Relaxed surfaces of SiZn3Mo4Al8 (P4/mmm)

Miller indices refer to the conventional cell with roughly a = 5.3 Å, c = 8.3 Å. A slab's termination, or an adsorbate's site, needn't be the most stable one. Unless it was free, the lattice is the bulk crystal's, which may come from another functional.

A (101) slab (48 Al, 24 Mo, 6 Si and 18 Zn atoms), relaxed in r2SCAN with the first 32 atoms held:
96
Lattice="9.8159 0 0 -0.192 10.6414 0 0 0 25.7654" pbc="T T F"
Mo 4.626 0.438 11.768
Mo 9.534 0.438 11.768
Al 2.151 1.773 11.775
Al 7.059 1.77 11.767
Zn 4.578 3.098 11.768
Zn 9.486 3.098 11.768
Al 2.097 4.426 11.768
Al 7.005 4.423 11.76
Mo 4.53 5.758 11.768
Mo 9.438 5.758 11.768
Al 2.055 7.093 11.775
Al 6.963 7.091 11.767
Zn 4.482 8.419 11.768
Zn 9.39 8.419 11.768
Al 2.001 9.747 11.768
Al 6.909 9.744 11.76
Zn 3.184 0.5 14.002
Si 8.092 0.5 14.002
Al 0.705 1.832 14
Al 5.605 1.835 14.003
Mo 3.136 3.161 14.002
Mo 8.044 3.161 14.002
Al 0.666 4.486 14.002
Al 5.566 4.489 14.005
Zn 3.088 5.821 14.002
Si 7.996 5.821 14.002
Al 0.609 7.153 14
Al 5.509 7.156 14.003
Mo 3.04 8.481 14.002
Mo 7.948 8.481 14.002
Al 0.57 9.807 14.002
Al 5.47 9.809 14.005
Zn 2.586 3.083 7.121
Zn 7.441 3.079 7.078
Zn 2.49 8.404 7.121
Zn 7.345 8.4 7.078
Al 0.073 1.712 7.228
Al 0.007 4.445 7.222
Al -0.023 7.033 7.228
Al -0.089 9.765 7.222
Al 4.993 1.703 7.258
Al 4.936 4.449 7.254
Al 4.897 7.024 7.258
Al 4.84 9.769 7.254
Mo 7.432 0.42 7.44
Mo 7.336 5.74 7.44
Mo 2.45 0.423 7.593
Mo 2.355 5.744 7.593
Si 1.064 0.433 9.529
Zn 5.991 0.43 9.539
Al 3.572 1.766 9.529
Al 8.419 1.775 9.46
Mo 6.001 3.089 9.55
Al 3.517 4.412 9.529
Al 8.366 4.416 9.465
Si 0.968 5.753 9.529
Zn 5.895 5.75 9.539
Al 3.476 7.087 9.529
Al 8.323 7.096 9.46
Mo 5.905 8.409 9.55
Al 3.421 9.733 9.529
Al 8.27 9.737 9.465
Mo 1.061 3.088 9.557
Mo 0.965 8.409 9.557
Mo 1.775 0.51 16.241
Mo 6.713 0.503 16.163
Zn 1.749 3.169 16.217
Al 4.154 4.495 16.245
Mo 1.679 5.831 16.241
Mo 6.617 5.824 16.163
Zn 1.653 8.49 16.217
Al 4.058 9.815 16.245
Al 4.193 1.841 16.252
Al 9.144 1.83 16.306
Zn 6.713 3.162 16.259
Al 9.101 4.503 16.301
Al 4.097 7.161 16.252
Al 9.048 7.151 16.306
Zn 6.617 8.482 16.259
Al 9.005 9.824 16.301
Mo 0.304 3.184 18.323
Mo 5.218 3.176 18.295
Mo 0.208 8.505 18.323
Mo 5.122 8.497 18.295
Al 2.72 1.91 18.491
Al 2.691 4.468 18.491
Al 2.624 7.231 18.491
Al 2.595 9.789 18.491
Si 5.401 0.508 18.616
Al 7.685 1.876 18.602
Al 7.637 4.492 18.599
Si 5.305 5.829 18.616
Al 7.589 7.197 18.602
Al 7.541 9.813 18.599
Zn 0.28 0.521 18.708
Zn 0.184 5.842 18.708

A (001) slab (32 Al, 16 Mo, 4 Si and 12 Zn atoms, net moment 0.5 μB), relaxed in r2SCAN with the first 32 atoms held:
64
Lattice="7.3996 0 0 0 7.65 0 0 0 29.0164" pbc="T T F"
Al 1.853 0 11.418
Al 5.547 0 11.418
Al 0 1.919 11.409
Al 3.7 1.906 11.409
Al 1.847 3.825 11.418
Al 5.553 3.825 11.418
Al 0 5.731 11.409
Al 3.7 5.744 11.409
Si 0 0 13.478
Zn 3.7 0 13.478
Mo 1.85 1.913 13.478
Mo 5.55 1.913 13.478
Zn 0 3.825 13.478
Si 3.7 3.825 13.478
Mo 1.85 5.738 13.478
Mo 5.55 5.738 13.478
Al 1.853 0 15.538
Al 5.547 0 15.538
Al 0 1.919 15.547
Al 3.7 1.906 15.547
Al 1.847 3.825 15.538
Al 5.553 3.825 15.538
Al 0 5.731 15.547
Al 3.7 5.744 15.547
Mo 0 0 17.602
Mo 3.7 0 17.602
Zn 1.85 1.913 17.602
Zn 5.55 1.913 17.602
Mo 0 3.825 17.602
Mo 3.7 3.825 17.602
Zn 1.85 5.738 17.602
Zn 5.55 5.738 17.602
Al 1.842 0 7.335
Al 5.562 0 7.337
Al 0 1.91 7.334
Al 3.7 1.915 7.334
Al 1.858 3.825 7.335
Al 5.538 3.825 7.337
Al 0 5.74 7.334
Al 3.7 5.735 7.334
Mo 0 0 9.374
Mo 3.702 0 9.352
Zn 1.85 1.913 9.372
Zn 5.55 1.913 9.373
Mo 3.7 3.825 9.374
Mo 7.397 3.825 9.352
Zn 1.85 5.738 9.372
Zn 5.55 5.738 9.373
Al 1.853 0 19.708
Al 5.547 0 19.708
Al 0 1.916 19.704
Al 3.7 1.909 19.704
Al 1.847 3.825 19.708
Al 5.553 3.825 19.708
Al 0 5.734 19.704
Al 3.7 5.741 19.704
Mo 1.85 1.913 21.646
Mo 5.55 1.913 21.646
Mo 1.85 5.738 21.646
Mo 5.55 5.738 21.646
Zn 3.699 0 21.937
Si 7.398 0 21.885
Zn 0.001 3.825 21.937
Si 3.702 3.825 21.885

A (201) slab (80 Al, 40 Mo, 10 Si and 30 Zn atoms), relaxed in r2SCAN with the first 56 atoms held:
160
Lattice="10.6432 0 0 -5.1445 17.3326 0 0 0 27.2313" pbc="T T F"
Mo -0.177 2.293 11.718
Zn 2.484 2.293 11.718
Mo 5.145 2.293 11.718
Zn 7.805 2.293 11.718
Mo -2.749 10.959 11.718
Zn -0.089 10.959 11.718
Mo 2.572 10.959 11.718
Zn 5.233 10.959 11.718
Al -1.465 8.587 12.348
Al 1.202 8.597 12.348
Al 3.856 8.587 12.348
Al 6.524 8.597 12.348
Al -4.033 17.252 12.352
Al -1.379 17.26 12.357
Al 1.288 17.252 12.352
Al 3.942 17.26 12.357
Si -0.177 6.218 12.983
Mo 2.484 6.218 12.983
Si 5.145 6.218 12.983
Mo 7.805 6.218 12.983
Zn -2.749 14.884 12.983
Mo -0.089 14.884 12.983
Zn 2.572 14.884 12.983
Mo 5.233 14.884 12.983
Al 1.111 3.849 13.619
Al 3.765 3.84 13.618
Al 6.433 3.849 13.619
Al 9.087 3.84 13.618
Al -1.465 12.517 13.615
Al 1.202 12.509 13.61
Al 3.856 12.517 13.615
Al 6.524 12.509 13.61
Zn -0.266 1.477 14.249
Mo 2.395 1.477 14.249
Zn 5.056 1.477 14.249
Mo 7.717 1.477 14.249
Zn -2.838 10.143 14.249
Mo -0.177 10.143 14.249
Zn 2.484 10.143 14.249
Mo 5.145 10.143 14.249
Al -1.557 7.778 14.888
Al 1.111 7.77 14.883
Al 3.765 7.778 14.888
Al 6.433 7.77 14.883
Al -4.119 16.447 14.879
Al -1.465 16.438 14.879
Al 1.202 16.447 14.879
Al 3.856 16.438 14.879
Mo -0.266 5.402 15.514
Zn 2.395 5.402 15.514
Mo 5.056 5.402 15.514
Zn 7.717 5.402 15.514
Mo -2.838 14.068 15.514
Si -0.177 14.068 15.514
Mo 2.484 14.068 15.514
Si 5.145 14.068 15.514
Al 1.15 1.297 7.407
Al 3.767 1.302 7.41
Al 6.471 1.297 7.407
Al 9.089 1.302 7.41
Zn -2.701 16.295 7.72
Zn 2.62 16.295 7.72
Si -0.145 7.641 7.892
Si 5.177 7.641 7.892
Mo 2.52 7.694 8.123
Mo 7.842 7.694 8.123
Mo -0.04 16.438 8.251
Mo 5.282 16.438 8.251
Al -1.523 5.436 8.5
Al 1.208 5.436 8.5
Al 3.799 5.436 8.5
Al 6.53 5.436 8.5
Al -4.093 14.083 8.474
Al -1.348 14.087 8.475
Al 1.229 14.083 8.474
Al 3.973 14.087 8.475
Zn -0.183 3.146 8.869
Zn 5.139 3.146 8.869
Zn -2.744 11.779 8.982
Zn 2.578 11.779 8.982
Mo 2.477 3.014 9.202
Mo 7.799 3.014 9.202
Mo -0.085 11.79 9.329
Mo 5.236 11.79 9.329
Al -1.437 9.428 9.671
Al 1.209 9.433 9.667
Al 3.884 9.428 9.671
Al 6.531 9.433 9.667
Al 1.128 0.709 9.886
Al 3.795 0.711 9.887
Al 6.449 0.709 9.886
Al 9.117 0.711 9.887
Zn 2.505 6.998 10.509
Zn 7.826 6.998 10.509
Si -0.058 15.586 10.487
Si 5.264 15.586 10.487
Mo -2.715 15.66 10.52
Mo 2.607 15.66 10.52
Mo -0.155 6.95 10.6
Mo 5.167 6.95 10.6
Al 1.15 4.59 11.033
Al 3.829 4.589 11.032
Al 6.472 4.59 11.033
Al 9.15 4.589 11.032
Al -1.419 13.257 11.039
Al 1.263 13.253 11.036
Al 3.903 13.257 11.039
Al 6.585 13.253 11.036
Al -1.518 11.686 16.145
Al 1.15 11.684 16.143
Al 3.804 11.686 16.145
Al 6.471 11.684 16.143
Al 1.054 3.035 16.164
Al 3.712 3.032 16.163
Al 6.375 3.035 16.164
Al 9.033 3.032 16.163
Zn 2.362 0.736 16.746
Mo 5.021 0.68 16.745
Zn 7.684 0.736 16.746
Mo 10.343 0.68 16.745
Zn -0.203 9.302 16.733
Zn 5.118 9.302 16.733
Mo 2.456 9.357 16.733
Mo 7.778 9.357 16.733
Al -4.132 15.699 17.371
Al -1.486 15.701 17.373
Al 1.19 15.699 17.371
Al 3.835 15.701 17.373
Al -1.571 6.976 17.596
Al 1.095 6.972 17.593
Al 3.75 6.976 17.596
Al 6.416 6.972 17.593
Mo 2.391 4.577 17.898
Mo 7.712 4.577 17.898
Mo -0.17 13.348 17.878
Mo 5.152 13.348 17.878
Si -0.27 4.633 18.131
Si 5.051 4.633 18.131
Zn -2.833 13.151 18.285
Zn 2.489 13.151 18.285
Al 1.066 2.187 18.75
Al 3.654 2.185 18.748
Al 6.388 2.187 18.75
Al 8.976 2.185 18.748
Al -1.469 10.861 18.67
Al 1.073 10.861 18.667
Al 3.852 10.861 18.67
Al 6.395 10.861 18.667
Mo -2.802 17.166 19.127
Mo 2.52 17.166 19.127
Mo -0.213 8.654 19.19
Mo 5.109 8.654 19.19
Zn 2.448 8.641 19.449
Zn 7.77 8.641 19.449
Zn -0.14 17.325 19.552
Zn 5.182 17.325 19.552
Al -4.168 14.981 19.826
Al -1.462 14.973 19.822
Al 1.154 14.981 19.826
Al 3.859 14.973 19.822

A (111) slab (32 Al, 16 Mo, 4 Si and 12 Zn atoms), relaxed in r2SCAN with the first 28 atoms held:
64
Lattice="7.3996 0 0 -3.6998 9.0919 0 0 0 28.4602" pbc="T T F"
Al 1.847 0.26 11.627
Al 5.553 0.26 11.627
Al 0 4.798 11.631
Al 3.7 4.804 11.619
Mo 0 2.132 12.495
Mo 3.7 2.132 12.495
Mo -1.85 6.678 12.495
Mo 1.85 6.678 12.495
Al 1.847 4.005 13.363
Al 5.553 4.005 13.363
Al 0 8.552 13.372
Al 3.7 8.558 13.359
Zn 1.85 1.328 14.23
Zn 5.55 1.328 14.23
Zn 0 5.874 14.23
Si 3.7 5.874 14.23
Al 0 3.195 15.089
Al 3.7 3.189 15.101
Al -1.847 7.742 15.097
Al 1.847 7.742 15.097
Mo 0 0.523 15.965
Mo 3.7 0.523 15.965
Mo -1.85 5.069 15.965
Mo 1.85 5.069 15.965
Al 1.853 2.396 16.833
Al 5.547 2.396 16.833
Al 0 6.949 16.829
Al 3.7 6.943 16.842
Zn 3.7 0.054 7.511
Si 3.7 8.993 7.575
Al 1.795 1.895 8.14
Al 5.605 1.895 8.14
Al 0 6.319 8.124
Al 3.7 6.349 8.132
Mo 3.7 3.648 9.108
Mo 0 3.66 9.128
Mo -1.821 8.18 9.205
Mo 1.822 8.18 9.204
Al -1.847 5.472 9.741
Al 1.848 5.472 9.741
Al 0 1.042 9.932
Al 3.7 1.063 9.924
Si 0 7.346 10.742
Zn 1.852 2.909 10.776
Zn 5.547 2.909 10.776
Zn 3.7 7.371 10.781
Si 0 4.323 17.729
Zn 3.7 4.306 17.701
Zn -1.842 8.868 17.685
Zn 1.843 8.868 17.685
Al 0 1.659 18.619
Al -1.843 6.209 18.602
Al 1.843 6.209 18.602
Al 3.7 1.71 18.675
Mo 1.766 3.583 19.23
Mo 5.634 3.583 19.229
Mo 3.7 8.068 19.334
Mo 0 8.102 19.359
Al 1.83 0.845 20.262
Al 5.57 0.845 20.262
Al 0 5.311 20.348
Al 3.7 5.266 20.293
Zn -1.863 7.3 21.024
Zn 1.863 7.299 21.023
